Relaxed structures from a DFT study of an O vacancy near the interface of amorphous HfO2 on monolayer WSe2

They can include metastable forms and reference structures, such as a clean host or a free molecule. Learned potentials proposed many of the starting structures, and made any amorphous part.

A periodic cell (H8Hf50O103Se32W16), relaxed in r2SCAN+rVV10:
209
Lattice="13.1978 0 0 0 11.4296 0 0 0 20.1295" pbc="T T T"
Se 8.59 0.67 1.542
Se 6.9 3.52 1.522
Se 10.247 3.52 1.526
Se 8.566 6.403 1.52
Se 1.95 0.661 1.63
Se 5.242 0.699 1.608
Se 11.89 0.674 1.588
Se 0.322 3.523 1.589
Se 3.581 3.5 1.619
Se 1.95 6.396 1.611
Se 5.201 6.38 1.573
Se 11.89 6.386 1.555
Se 0.323 9.247 1.596
Se 3.57 9.283 1.627
Se 6.922 9.275 1.571
Se 10.244 9.258 1.565
W 8.582 2.588 3.182
W 11.86 2.579 3.247
W 6.914 5.433 3.176
W 10.224 5.429 3.188
W 5.253 8.314 3.216
W 8.577 8.307 3.205
W 11.867 8.281 3.241
W 6.938 11.176 3.228
W 10.227 11.158 3.236
W 1.945 2.563 3.29
W 5.273 2.605 3.256
W 0.298 5.431 3.255
W 3.583 5.418 3.259
W 1.956 8.296 3.283
W 0.309 11.14 3.288
W 3.609 11.16 3.297
Se 6.969 3.558 4.85
Se 5.274 6.391 4.842
Se 8.564 6.383 4.836
Se 5.312 0.704 4.932
Se 8.581 0.704 4.887
Se 11.849 0.681 4.931
Se 0.284 3.537 4.935
Se 3.602 3.524 4.936
Se 10.197 3.548 4.877
Se 1.935 6.379 4.926
Se 11.833 6.377 4.907
Se 0.294 9.227 4.945
Se 3.631 9.236 4.94
Se 10.21 9.245 4.899
Se 6.925 9.252 4.876
Se 1.955 0.661 4.966
H 5.865 6.676 7.059
H 2.867 5.645 7.202
O 5.496 3.427 7.274
H 8.532 7.036 7.337
H 0.422 0.341 7.533
O 1 2.068 7.75
O 3.59 6.068 7.685
O 0.179 10.843 7.698
O 11.011 2.508 7.806
O 6.189 6.312 7.897
O 8.45 7.726 8.01
Hf 6.014 1.723 8.112
O 2.89 9.371 8.166
O 4.082 0.952 8.272
O 8.02 1.35 8.465
O 13.141 5.018 8.473
O 1.096 7.659 8.519
Hf 12.737 3.137 8.603
Hf 5.059 4.708 8.732
O 11.986 8.627 8.9
O 10.721 6.378 9.034
O 6.084 11.137 8.964
Hf 2.449 1.882 9.07
O 3.232 3.79 9.122
Hf 3.046 7.512 9.09
Hf 0.702 9.633 9.099
Hf 9.972 2.018 9.345
Hf 10.063 8.248 9.327
O 5.07 8.516 9.329
Hf 4.128 10.466 9.281
Hf 12.79 6.673 9.539
Hf 6.884 7.483 9.495
O 8.82 3.745 9.619
O 5.868 2.904 9.719
O 9.921 11.216 9.714
O 2.155 11.384 9.778
O 8.169 9.192 9.88
Hf 7.859 11.222 9.906
O 11.844 1.329 10.204
O 0.903 2.915 10.212
O 6.55 5.488 10.197
O 4.13 6.045 10.218
O 11.343 3.626 10.325
Hf 9.973 5.177 10.617
O 1.685 6.225 10.573
O 2.331 9.017 10.593
O 8.867 7.028 10.759
O 13.114 10.561 10.908
Hf 7.361 3.312 11.043
Hf 2.42 4.355 10.977
O 8.432 1.446 11.098
O 3.24 2.102 11.106
O 13.192 8.019 11.162
O 10.556 8.985 11.231
Hf 11.231 11.12 11.313
O 11.648 6.059 11.379
O 4.335 10.747 11.35
O 6.445 7.843 11.6
O 7.114 10.486 11.719
Hf 12.683 2.642 11.779
Hf 1.765 10.97 11.808
Hf 5.284 6.066 11.906
O 8.883 4.357 12.14
Hf 1.791 7.715 12.109
Hf 8.508 8.746 12.104
O 6.34 1.888 12.309
Hf 4.438 1.277 12.416
O 0.922 4.223 12.351
O 3.795 4.688 12.386
O 6.354 4.425 12.529
O 3.876 7.802 12.487
O 0.811 1.213 12.61
Hf 11.772 7.654 12.63
Hf 5.341 9.365 12.625
O 11.284 1.273 12.664
O 9.405 10.645 12.913
O 1.438 9.468 13.136
Hf 7.686 0.51 13.171
O 3.002 0.143 13.341
O 11.8 3.721 13.3
O 9.825 8.059 13.543
O 0.503 7.066 13.561
O 5.634 11.284 13.634
O 12.007 9.5 13.673
O 8.598 2.247 13.799
O 7.219 8.91 13.755
O 3.731 2.467 13.983
Hf 7.853 4.22 13.962
Hf 0.078 5.03 14.078
O 11.502 6.183 14.11
O 5.293 6.313 14.08
Hf 10.578 2.412 14.242
O 8.02 6.223 14.155
Hf 1.91 1.505 14.411
Hf 4.288 4.366 14.427
O 2.711 5.622 14.565
O 4.872 9.008 14.643
O 0.676 3.057 14.729
Hf 10.343 9.968 14.785
O 10.436 0.594 15.15
O 6.231 3.894 15.113
O 9.57 4.233 15.145
Hf 0.427 9.374 15.056
O 7.654 0.022 15.178
Hf 9.844 6.47 15.166
Hf 3.565 7.321 15.222
Hf 6.719 7.516 15.164
O 1.23 11.264 15.411
Hf 5.625 10.753 15.586
O 2.247 8.732 15.763
O 10.171 8.32 16.036
O 11.506 2.63 16.121
O 0.045 5.068 16.107
O 12 10.219 16.087
O 5.225 7.091 16.431
O 2.229 2.115 16.458
O 4.174 3.993 16.546
O 8.042 6.757 16.565
O 13.195 7.856 16.555
O 6.015 1.184 16.711
O 6.648 9.36 16.659
Hf 0.265 3.13 16.776
O 10.654 5.697 16.842
O 3.987 11.113 16.81
O 8.069 2.881 16.892
Hf 8.22 0.804 17.041
O 2.952 6.593 17.023
O 9.548 10.665 17.022
Hf 11.38 0.565 17.06
Hf 6.128 3.393 17.105
Hf 9.964 3.775 17.29
Hf 1.903 0.148 17.383
O 0.051 1.151 17.578
Hf 12.5 6.293 17.646
Hf 1.762 8.059 17.804
O 9.938 1.678 17.937
Hf 10.447 8.981 17.946
Hf 3.12 3.154 18.103
H 11.904 4.037 18.149
O 6.317 5.13 18.128
Hf 4.637 6.452 18.233
O 1.291 3.742 18.347
O 1.324 9.968 18.284
Hf 4.99 0.553 18.453
Hf 7.967 6.364 18.482
O 7.229 0.037 18.611
O 5.126 2.614 18.701
O 9.049 4.756 18.746
O 11.335 7.484 18.74
Hf 6.881 9.418 18.65
O 11.538 10.591 18.73
O 3.025 1.158 18.782
O 0.839 6.68 18.834
O 8.696 8.403 18.773
O 6.264 7.507 19.008
O 3.565 8.087 18.954
H 12.462 10.421 18.98
O 3.461 5.001 19.157
H 2.543 5.344 19.219
H 4.064 8.923 19.187
O 5.096 10.133 19.21

A periodic cell (H8Hf50O103Se32W16), relaxed in r2SCAN+rVV10:
209
Lattice="13.1978 0 0 0 11.4296 0 0 0 20.1295" pbc="T T T"
Se 8.56 0.64 1.543
Se 6.875 3.496 1.52
Se 10.22 3.492 1.537
Se 8.537 6.376 1.529
Se 1.913 0.633 1.629
Se 11.855 0.647 1.597
Se 5.212 0.671 1.601
Se 0.285 3.495 1.595
Se 3.549 3.475 1.61
Se 1.911 6.371 1.605
Se 5.177 6.354 1.567
Se 11.85 6.36 1.559
Se 0.285 9.221 1.598
Se 6.89 9.237 1.574
Se 10.21 9.23 1.576
Se 3.534 9.251 1.623
W 5.242 2.578 3.247
W 8.552 2.557 3.183
W 3.551 5.393 3.249
W 6.886 5.407 3.178
W 10.189 5.402 3.198
W 5.218 8.284 3.215
W 8.544 8.275 3.213
W 11.834 8.254 3.248
W 6.904 11.146 3.224
W 10.193 11.131 3.244
W 1.915 2.537 3.287
W 11.828 2.55 3.258
W 0.264 5.405 3.256
W 1.921 8.27 3.281
W 0.277 11.112 3.292
W 3.576 11.132 3.29
Se 6.936 3.526 4.844
Se 5.239 6.361 4.839
Se 8.528 6.354 4.848
Se 5.278 0.677 4.923
Se 8.542 0.674 4.889
Se 11.818 0.652 4.939
Se 0.258 3.512 4.937
Se 3.575 3.499 4.929
Se 10.162 3.517 4.885
Se 11.802 6.349 4.912
Se 1.906 6.351 4.922
Se 0.264 9.2 4.948
Se 3.597 9.209 4.935
Se 6.887 9.225 4.877
Se 10.177 9.217 4.906
Se 1.927 0.635 4.963
H 5.871 6.708 7.055
H 2.88 5.659 7.191
O 5.512 3.448 7.277
H 8.571 7.03 7.358
H 0.429 0.37 7.519
O 1.017 2.1 7.746
O 3.598 6.083 7.681
O 0.188 10.87 7.678
O 11.044 2.521 7.83
O 6.199 6.341 7.889
O 8.484 7.723 8.028
Hf 6.051 1.749 8.114
O 2.922 9.382 8.138
O 4.115 0.979 8.257
O 8.059 1.372 8.469
O 13.167 5.052 8.484
O 1.103 7.689 8.516
Hf 12.764 3.173 8.612
Hf 5.077 4.733 8.729
O 11.999 8.663 8.916
O 6.12 11.158 8.949
Hf 2.475 1.903 9.053
O 3.253 3.808 9.125
O 10.752 6.408 9.069
Hf 3.061 7.539 9.075
Hf 0.712 9.666 9.083
Hf 4.161 10.487 9.245
O 5.094 8.539 9.32
Hf 10.006 2.035 9.373
Hf 10.082 8.275 9.352
Hf 6.904 7.503 9.494
O 8.859 3.768 9.633
Hf 12.81 6.705 9.557
O 5.896 2.924 9.722
O 2.173 11.393 9.729
O 9.957 11.213 9.754
O 8.189 9.207 9.88
Hf 7.896 11.241 9.902
O 0.925 2.928 10.216
O 6.566 5.51 10.183
O 4.14 6.071 10.213
O 11.851 1.345 10.257
O 11.378 3.651 10.342
Hf 9.998 5.202 10.646
O 1.694 6.251 10.565
O 2.342 9.034 10.571
O 8.89 7.052 10.79
O 13.147 10.588 10.901
Hf 7.394 3.337 11.043
Hf 2.422 4.382 10.963
O 8.467 1.469 11.092
O 3.249 2.075 11.086
O 13.187 8.038 11.18
O 10.569 8.991 11.273
O 4.358 10.764 11.311
O 11.663 6.068 11.429
Hf 11.265 11.133 11.368
O 6.456 7.858 11.595
O 7.156 10.51 11.714
Hf 12.698 2.666 11.8
Hf 1.813 11.01 11.76
Hf 5.298 6.08 11.901
Hf 1.794 7.741 12.092
Hf 8.539 8.778 12.125
O 8.898 4.394 12.158
O 6.38 1.917 12.311
O 0.931 4.261 12.344
Hf 4.484 1.29 12.386
O 3.818 4.673 12.361
O 6.395 4.46 12.517
O 3.878 7.817 12.488
O 0.854 1.231 12.599
Hf 5.355 9.384 12.601
O 11.326 1.295 12.722
Hf 11.772 7.665 12.675
O 9.441 10.664 12.959
O 1.475 9.512 13.097
Hf 7.717 0.524 13.177
O 3.05 0.149 13.314
O 11.835 3.75 13.331
O 0.516 7.092 13.553
O 9.815 8.086 13.635
O 12.034 9.531 13.641
O 5.644 11.296 13.599
O 7.223 8.94 13.732
O 8.641 2.262 13.776
O 3.775 2.469 13.963
Hf 7.858 4.214 13.979
Hf 0.106 5.068 14.085
O 5.281 6.303 14.059
O 11.523 6.227 14.198
Hf 10.597 2.462 14.296
O 8.01 6.202 14.277
Hf 1.97 1.513 14.37
Hf 4.275 4.386 14.405
O 2.677 5.63 14.525
O 4.888 9.019 14.614
O 0.721 3.07 14.687
Hf 10.412 9.988 14.846
Hf 0.491 9.477 14.984
O 6.194 3.85 15.072
O 9.645 4.236 15.068
O 7.614 0.031 15.162
O 10.402 0.673 15.218
Hf 3.586 7.332 15.16
Hf 6.738 7.594 15.167
Hf 9.838 6.471 15.258
O 1.329 11.309 15.396
Hf 5.566 10.788 15.568
O 2.317 8.78 15.72
O 12.104 10.416 15.978
O 0.013 5.051 16.138
O 10.493 8.281 16.116
O 11.485 2.735 16.324
O 2.26 2.131 16.446
O 5.243 7.088 16.397
O 0.076 8.007 16.436
O 4.158 4.009 16.551
O 8.146 7.229 16.562
O 5.972 1.139 16.739
O 7.994 2.718 16.744
Hf 0.329 3.092 16.692
O 6.572 9.444 16.673
H 8.242 5 16.807
O 3.954 11.1 16.84
O 9.561 10.583 16.932
Hf 8.184 0.697 17.044
O 10.646 5.616 16.971
O 2.966 6.6 16.953
Hf 11.362 0.603 17.099
Hf 6.095 3.355 17.059
Hf 9.679 3.764 17.29
Hf 1.908 0.158 17.394
Hf 12.477 6.539 17.451
O 0.056 1.155 17.556
Hf 1.828 8.099 17.738
O 9.83 1.644 17.963
Hf 10.325 8.965 18.047
Hf 3.1 3.158 18.125
O 6.266 5.067 18.13
Hf 4.624 6.408 18.182
O 1.217 3.687 18.333
Hf 7.969 6.224 18.325
O 1.354 9.973 18.292
Hf 4.974 0.52 18.485
O 7.207 11.403 18.642
O 5.097 2.601 18.678
O 0.818 6.687 18.654
Hf 6.826 9.34 18.665
O 11.479 10.589 18.712
O 3.007 1.165 18.802
O 11.414 7.579 18.767
O 9.075 4.68 18.938
O 6.265 7.418 18.935
O 3.57 8.04 18.942
O 8.648 8.365 18.913
H 12.384 10.389 19.005
O 3.384 5.014 19.134
H 2.472 5.375 19.171
H 4.064 8.879 19.194
O 5.057 10.09 19.238

A periodic cell (H8Hf50O103Se32W16, charge +2), relaxed in HSE06+D3(BJ):
209
Lattice="13.1978 0 0 0 11.4296 0 0 0 20.1295" pbc="T T T"
Se 8.577 0.678 1.547
Se 6.889 3.527 1.532
Se 8.549 6.41 1.526
Se 1.932 0.668 1.633
Se 5.222 0.706 1.606
Se 11.878 0.679 1.598
Se 0.308 3.529 1.601
Se 3.562 3.509 1.622
Se 10.243 3.521 1.554
Se 1.929 6.404 1.618
Se 5.182 6.385 1.578
Se 11.876 6.394 1.563
Se 0.309 9.256 1.604
Se 3.547 9.286 1.63
Se 6.899 9.281 1.575
Se 10.231 9.269 1.571
W 5.255 2.611 3.237
W 8.565 2.59 3.18
W 11.852 2.58 3.247
W 0.281 5.438 3.25
W 3.567 5.426 3.248
W 6.896 5.443 3.167
W 10.208 5.441 3.183
W 5.232 8.319 3.204
W 8.559 8.315 3.188
W 11.851 8.289 3.232
W 6.919 11.185 3.21
W 10.21 11.167 3.228
W 1.933 2.57 3.28
W 1.94 8.303 3.276
W 0.295 11.146 3.281
W 3.592 11.166 3.281
Se 6.948 3.565 4.825
Se 5.258 6.4 4.82
Se 8.545 6.395 4.812
Se 6.907 9.262 4.844
Se 1.943 0.668 4.94
Se 5.293 0.711 4.896
Se 8.559 0.707 4.864
Se 11.834 0.683 4.913
Se 0.276 3.543 4.915
Se 3.592 3.53 4.908
Se 10.182 3.554 4.858
Se 1.922 6.384 4.904
Se 11.816 6.386 4.886
Se 0.277 9.233 4.921
Se 3.616 9.245 4.914
Se 10.19 9.251 4.871
H 5.883 6.678 7.044
H 2.905 5.696 7.138
O 5.511 3.427 7.272
H 8.556 7.05 7.344
H 0.43 0.361 7.501
O 1.017 2.089 7.744
O 3.6 6.085 7.678
O 0.204 10.861 7.655
O 11.028 2.525 7.812
O 6.199 6.325 7.884
O 8.474 7.723 8.027
Hf 6.033 1.729 8.104
O 2.887 9.373 8.172
O 4.107 0.958 8.271
O 8.039 1.352 8.48
O 13.146 5.042 8.48
O 1.092 7.671 8.519
Hf 12.757 3.164 8.583
Hf 5.063 4.719 8.709
O 11.99 8.637 8.92
O 6.109 11.138 8.946
Hf 0.716 9.651 9.047
Hf 2.467 1.893 9.052
O 3.241 3.796 9.114
O 10.74 6.386 9.078
Hf 3.045 7.517 9.078
Hf 9.99 2.022 9.335
O 5.064 8.51 9.32
Hf 4.154 10.47 9.257
Hf 10.071 8.248 9.352
Hf 6.888 7.494 9.486
O 8.838 3.737 9.642
Hf 12.805 6.688 9.554
O 5.885 2.913 9.711
O 9.932 11.214 9.728
O 2.183 11.388 9.765
O 8.181 9.19 9.896
Hf 7.874 11.22 9.902
O 11.846 1.331 10.216
O 0.915 2.923 10.2
O 6.53 5.519 10.185
O 4.104 6.031 10.219
O 11.362 3.631 10.331
Hf 9.983 5.182 10.631
O 1.677 6.238 10.571
O 2.313 9.021 10.601
O 8.877 7.033 10.787
O 13.122 10.558 10.87
Hf 7.371 3.297 11.03
Hf 2.429 4.364 10.958
O 8.425 1.43 11.114
O 3.254 2.122 11.097
O 13.165 8.004 11.2
O 10.55 8.989 11.273
O 4.393 10.745 11.318
Hf 11.25 11.119 11.299
O 11.626 6.044 11.444
O 6.437 7.851 11.595
O 7.15 10.478 11.738
Hf 12.696 2.656 11.758
Hf 1.757 10.952 11.764
Hf 5.276 6.079 11.887
Hf 1.776 7.709 12.098
Hf 8.522 8.75 12.124
O 8.879 4.351 12.153
O 6.354 1.899 12.329
O 0.908 4.24 12.327
Hf 4.461 1.262 12.368
O 3.797 4.694 12.385
O 6.36 4.443 12.512
O 3.868 7.806 12.52
O 0.815 1.201 12.593
Hf 5.353 9.362 12.623
O 11.286 1.272 12.659
Hf 11.765 7.638 12.668
O 9.407 10.636 12.991
O 1.435 9.47 13.127
Hf 7.684 0.506 13.172
O 3.018 0.132 13.277
O 11.816 3.707 13.325
O 0.498 7.031 13.548
O 9.822 8.055 13.624
O 5.638 11.272 13.634
O 12.016 9.484 13.695
O 8.612 2.251 13.806
O 7.215 8.882 13.758
Hf 7.824 4.219 13.931
O 3.761 2.449 13.959
Hf 0.078 5.025 14.064
O 5.312 6.31 14.08
Hf 10.579 2.378 14.196
O 8.045 6.2 14.241
O 11.503 6.183 14.209
Hf 1.955 1.491 14.337
Hf 4.279 4.363 14.394
O 2.723 5.62 14.569
O 0.739 3.066 14.67
O 4.902 9.001 14.659
Hf 10.377 9.954 14.815
Hf 0.472 9.439 15.016
O 6.205 3.871 15.101
O 7.621 0.041 15.196
O 10.471 0.634 15.184
O 9.556 4.216 15.156
Hf 9.847 6.462 15.24
Hf 3.587 7.324 15.191
Hf 6.718 7.517 15.174
O 1.29 11.293 15.387
Hf 5.613 10.751 15.593
O 2.284 8.748 15.75
O 13.171 5.013 16.133
O 10.252 8.289 16.123
O 12.045 10.296 16.055
O 11.502 2.703 16.249
O 2.259 2.122 16.437
O 5.234 7.076 16.432
O 0.038 7.941 16.478
O 4.15 4.017 16.577
O 8.06 6.776 16.634
Hf 0.356 3.064 16.666
O 6.634 9.383 16.698
O 6.006 1.186 16.759
O 3.993 11.127 16.831
O 8.013 2.868 16.876
Hf 8.182 0.767 17.049
O 10.617 5.554 17.023
O 2.965 6.607 16.998
O 9.55 10.653 16.994
Hf 11.39 0.549 17.08
Hf 6.053 3.377 17.083
Hf 9.856 3.655 17.138
Hf 1.931 0.151 17.365
O 0.061 1.145 17.525
Hf 12.507 6.458 17.511
Hf 1.811 8.095 17.77
O 9.891 1.685 17.926
Hf 10.363 9.003 18.036
Hf 3.077 3.17 18.137
O 6.336 5.104 18.136
Hf 4.611 6.411 18.21
O 1.199 3.7 18.308
O 1.356 9.98 18.267
Hf 4.963 0.567 18.491
Hf 7.903 6.409 18.528
O 7.221 0.018 18.638
O 5.078 2.631 18.703
O 0.812 6.693 18.717
O 11.343 7.529 18.716
Hf 6.814 9.434 18.699
O 11.505 10.607 18.743
O 3.003 1.175 18.783
O 8.631 8.395 18.841
O 9.011 4.618 18.869
O 6.25 7.472 18.992
O 3.572 8.05 18.953
H 12.407 10.427 19.041
O 3.381 5.013 19.154
H 2.479 5.381 19.224
H 4.045 8.882 19.216
O 5.048 10.136 19.226
H 8.666 4.027 19.55

A periodic cell (H8Hf50O103Se32W16, charge +2), relaxed in HSE06+D3(BJ):
209
Lattice="13.1978 0 0 0 11.4296 0 0 0 20.1295" pbc="T T T"
Se 8.546 0.662 1.533
Se 6.861 3.511 1.519
Se 10.211 3.503 1.534
Se 8.523 6.39 1.503
Se 11.847 6.376 1.54
Se 1.901 0.652 1.618
Se 5.2 0.69 1.597
Se 11.848 0.663 1.582
Se 0.278 3.507 1.585
Se 3.532 3.482 1.615
Se 1.898 6.384 1.598
Se 5.16 6.373 1.568
Se 0.28 9.24 1.585
Se 3.52 9.267 1.615
Se 6.872 9.261 1.563
Se 10.204 9.257 1.552
W 5.231 2.593 3.227
W 8.536 2.574 3.165
W 11.821 2.563 3.229
W 0.251 5.418 3.23
W 3.539 5.407 3.229
W 6.872 5.427 3.152
W 10.18 5.424 3.164
W 5.205 8.302 3.192
W 8.534 8.295 3.17
W 11.823 8.271 3.211
W 6.893 11.165 3.199
W 10.18 11.151 3.212
W 1.901 2.55 3.27
W 1.91 8.284 3.256
W 0.265 11.128 3.264
W 3.563 11.148 3.264
Se 6.922 3.549 4.811
Se 10.153 3.539 4.84
Se 5.228 6.38 4.8
Se 8.521 6.378 4.796
Se 6.883 9.241 4.83
Se 1.914 0.647 4.925
Se 5.264 0.69 4.882
Se 8.531 0.691 4.851
Se 11.805 0.666 4.896
Se 0.242 3.527 4.9
Se 3.565 3.513 4.895
Se 1.894 6.365 4.885
Se 11.788 6.369 4.866
Se 0.248 9.214 4.903
Se 3.584 9.227 4.897
Se 10.164 9.233 4.852
H 5.827 6.736 6.976
H 2.862 5.673 7.188
O 5.541 3.442 7.296
H 8.59 7.023 7.375
H 0.418 0.352 7.506
O 1.036 2.102 7.742
O 3.576 6.085 7.687
O 0.188 10.856 7.675
O 11.047 2.543 7.797
O 6.152 6.406 7.822
O 8.508 7.692 8.063
Hf 6.058 1.767 8.167
O 2.897 9.396 8.167
O 4.134 0.985 8.304
O 13.166 5.071 8.425
O 1.108 7.679 8.533
O 8.057 1.386 8.556
Hf 12.782 3.197 8.56
Hf 5.088 4.767 8.696
O 11.991 8.616 8.946
O 6.126 11.153 8.999
Hf 2.477 1.913 9.055
O 3.298 3.791 9.134
O 10.755 6.342 9.123
Hf 3.047 7.543 9.068
Hf 0.717 9.655 9.068
Hf 10.055 2.026 9.331
O 5.041 8.537 9.327
Hf 4.14 10.504 9.272
Hf 6.844 7.558 9.439
Hf 10.092 8.202 9.405
Hf 12.832 6.668 9.568
O 5.965 2.994 9.739
O 8.882 3.731 9.725
O 9.971 11.238 9.696
O 2.183 11.406 9.76
O 8.217 9.168 9.919
Hf 7.912 11.206 9.924
O 6.492 5.67 10.109
O 11.92 1.333 10.18
O 0.944 2.998 10.183
O 11.415 3.621 10.309
O 4.05 6.013 10.26
O 1.629 6.2 10.615
O 2.33 9.026 10.586
Hf 10.055 5.158 10.705
O 8.975 7.002 10.925
O 13.158 10.571 10.882
Hf 2.507 4.371 10.984
O 3.218 2.112 11.108
Hf 7.464 3.158 11.086
O 8.511 1.354 11.196
O 13.177 8.04 11.2
O 10.544 9.051 11.305
Hf 11.295 11.144 11.26
O 11.726 6.017 11.441
O 4.319 10.755 11.354
O 6.451 7.875 11.589
O 7.162 10.459 11.735
Hf 12.804 2.663 11.76
Hf 1.801 10.976 11.786
Hf 5.306 6.087 11.874
Hf 1.782 7.718 12.085
Hf 8.522 8.722 12.143
O 6.3 1.811 12.213
O 9.159 4.123 12.319
Hf 4.404 1.3 12.426
O 1.068 4.124 12.44
O 6.572 4.497 12.372
O 3.93 4.621 12.403
O 3.878 7.797 12.503
O 0.783 1.19 12.637
O 11.232 1.303 12.607
Hf 5.34 9.37 12.617
Hf 11.814 7.613 12.686
O 1.464 9.486 13.135
O 9.404 10.684 13.149
Hf 7.623 0.467 13.206
O 11.892 3.795 13.235
O 2.973 0.191 13.331
O 0.532 6.977 13.494
O 9.849 8.071 13.647
O 5.593 11.275 13.642
O 12.067 9.404 13.711
O 8.333 2.273 13.822
Hf 10.34 2.667 13.77
O 7.202 8.922 13.755
O 3.714 2.489 14.017
Hf 7.745 4.291 13.976
Hf 0.152 5.017 14.127
O 5.297 6.272 14.055
O 8.009 6.278 14.174
O 11.55 6.208 14.252
Hf 1.905 1.569 14.434
Hf 4.201 4.396 14.464
O 2.639 5.634 14.55
O 4.883 8.995 14.64
Hf 10.403 9.907 14.802
O 0.602 3.037 14.857
Hf 0.486 9.602 15.004
O 6.132 3.86 15.059
O 9.563 4.333 15.054
O 7.585 0.015 15.203
Hf 9.822 6.483 15.198
Hf 3.543 7.35 15.178
Hf 6.688 7.561 15.161
O 1.433 11.335 15.459
O 10.581 1.907 15.569
Hf 5.606 10.754 15.61
O 2.262 8.759 15.736
O 12.018 10.793 15.715
O 10.35 8.321 16.145
O 0.028 5.12 16.188
O 5.198 7.072 16.379
O 2.356 2.196 16.529
O 13.153 8.187 16.456
O 8.063 6.856 16.574
O 4.197 4.131 16.662
O 6.597 9.338 16.677
O 9.689 10.788 16.701
O 6.01 1.205 16.755
O 8.026 2.877 16.781
Hf 0.427 3.218 16.929
O 4.049 11.114 16.888
Hf 8.192 0.809 17.025
O 10.543 5.63 16.963
O 2.931 6.615 16.982
Hf 6.104 3.375 17.064
Hf 9.947 3.614 17.053
Hf 11.433 0.807 17.167
Hf 2.004 0.192 17.442
Hf 12.374 6.63 17.391
O 0.189 1.142 17.529
O 11.758 3.03 17.551
Hf 1.783 8.12 17.749
O 9.753 1.618 18.049
Hf 10.293 9.115 18.026
O 6.404 5.121 18.059
Hf 3.203 3.168 18.224
Hf 4.62 6.384 18.155
O 1.41 10.002 18.309
Hf 5.043 0.569 18.528
O 1.384 3.761 18.52
Hf 7.954 6.395 18.463
O 0.666 6.773 18.616
O 11.548 10.655 18.63
O 7.252 11.372 18.577
O 5.207 2.638 18.731
O 11.258 7.655 18.702
Hf 6.748 9.381 18.691
O 9.03 4.6 18.772
O 8.596 8.444 18.812
O 3.108 1.182 18.862
O 3.567 8.023 18.915
H 12.442 10.442 18.936
O 6.261 7.416 18.968
O 3.538 5.018 19.241
H 4.006 8.845 19.236
O 5.041 10.143 19.277
H 8.717 3.983 19.443
H 2.633 5.318 19.424
